Relaxed structures from a DFT study of gaseous CF2Br; name: bromodifluoromethyl radical

They can include metastable forms and fragments. An ion may have rearranged or come apart. Learned potentials proposed many of the starting structures.

The neutral form of CF2Br (1 Br, 1 C and 2 F atoms, doublet), relaxed in ωB97X-D3(BJ):
4
pbc="F F F"
C 0.135 0.011 -0.304
F -0.487 -1.132 -0.525
F -0.68 1.025 -0.532
Br 1.032 0.096 1.36

The cation of CF2Br (1 Br, 1 C and 2 F atoms, charge +1, singlet), relaxed in ωB97X-D3(BJ):
4
pbc="F F F"
C -0.063 -0.014 -0.088
F -0.253 -1.138 -0.604
F -0.65 0.938 -0.65
Br 0.967 0.214 1.342

The anion of CF2Br (1 Br, 1 C and 2 F atoms, charge -1, singlet), relaxed in ωB97X-D3(BJ):
4
pbc="F F F"
C 0.228 -0.006 -0.647
F -0.512 -1.123 -0.533
F -0.704 0.964 -0.615
Br 0.987 0.165 1.796
